Relaxed surfaces of AlIn2N3 (Cm)

Miller indices refer to the conventional cell with roughly a = 12.4 Å, b = 3.4 Å, c = 8.0 Å, beta = 104.8°. A slab's termination, or an adsorbate's site, needn't be the most stable one. Unless it was free, the lattice is the bulk crystal's, which may come from another functional.

A (111) slab (8 Al, 16 In and 24 N atoms), relaxed in r2SCAN with the first 24 atoms held:
48
Lattice="6.484 0 0 -1.1785 8.6753 0 0 0 24.2195" pbc="T T F"
N 4.854 0.983 10.108
Al 1.744 2.871 10.099
N 0.165 3.916 10.137
In 3.539 5.779 10.115
N 1.755 6.906 10.131
Al 0.014 0.066 10.153
N 3.153 3.831 10.993
In 3.22 0.066 11.117
N 1.319 1.197 11.1
In 5.084 2.84 11.088
In 0.243 5.822 11.094
N 4.972 7.096 11.191
Al 0.864 1.436 13.028
In 2.659 4.343 13.044
N 2.796 8.222 13.038
N 5.769 2.48 13.066
N 0.874 5.47 13.06
Al 4.439 7.306 13.083
N 2.273 2.396 13.922
In 4.204 1.405 14.017
In 5.847 4.386 14.023
In 1.161 7.306 14.046
N -0.74 8.437 14.029
N 4.092 5.661 14.12
N 2.573 8.377 6.969
N 5.827 2.361 7.158
N 1.092 5.315 7.184
In 4.278 7.33 7.344
Al 2.515 4.355 7.604
Al 0.807 1.519 7.667
In 4.176 1.453 8.043
In -0.496 4.254 7.996
N 4.078 5.286 8.011
In 1.186 7.215 8.033
N 2.261 2.584 8.239
N -0.594 8.453 8.313
Al 3.595 5.84 15.997
N 1.932 6.759 16.045
Al -1.151 8.655 15.981
N 4.907 1.024 16.084
In 1.812 2.839 16.056
N 0.051 4.004 16.074
N 4.9 6.987 16.684
N 1.4 0.917 16.834
N 3.283 4.172 16.785
In 0.16 5.944 16.824
In 3.233 0.008 16.859
In 4.919 2.974 16.867

A (101) slab (8 Al, 16 In and 24 N atoms), relaxed in r2SCAN with the first 24 atoms held:
48
Lattice="3.3787 0 0 0 16.5947 0 0 0 24.4098" pbc="T T F"
N 1.689 6.225 10.109
In 1.689 2.704 10.311
In 1.689 8.389 10.298
N 1.689 11.566 10.322
In 1.689 13.778 10.357
N 1.689 0.541 10.506
N 0 3.426 11.317
In 0 5.536 11.285
N 0 9.161 11.329
Al 0 11.053 11.254
N 0 14.692 11.272
Al 0 16.572 11.362
N 0 11.753 13.047
In 0 8.231 13.25
In 0 13.916 13.237
N 0 0.498 13.261
In 0 2.71 13.296
N 0 6.069 13.445
N 1.689 3.625 14.211
In 1.689 11.063 14.224
Al 1.689 16.581 14.192
Al 1.689 5.505 14.301
N 1.689 8.953 14.256
N 1.689 14.689 14.267
N 0 0.802 7.307
In 0 2.834 7.459
In 0 8.162 7.511
In 0 13.554 7.511
N 0 6.114 7.572
N 0 11.538 7.725
In 1.689 0.063 8.292
N 1.689 3.713 8.333
Al 1.689 5.605 8.285
N 1.689 9.152 8.261
N 1.689 14.52 8.261
Al 1.689 11.036 8.397
N 1.689 0.745 15.956
N 1.689 6.091 16.174
In 1.689 2.89 16.301
In 1.689 8.308 16.357
N 1.689 11.645 16.384
In 1.689 13.832 16.377
Al 0 5.386 16.732
Al 0 10.894 16.875
In 0 16.461 16.871
N 0 3.687 17.211
N 0 9.162 17.207
N 0 14.503 17.419
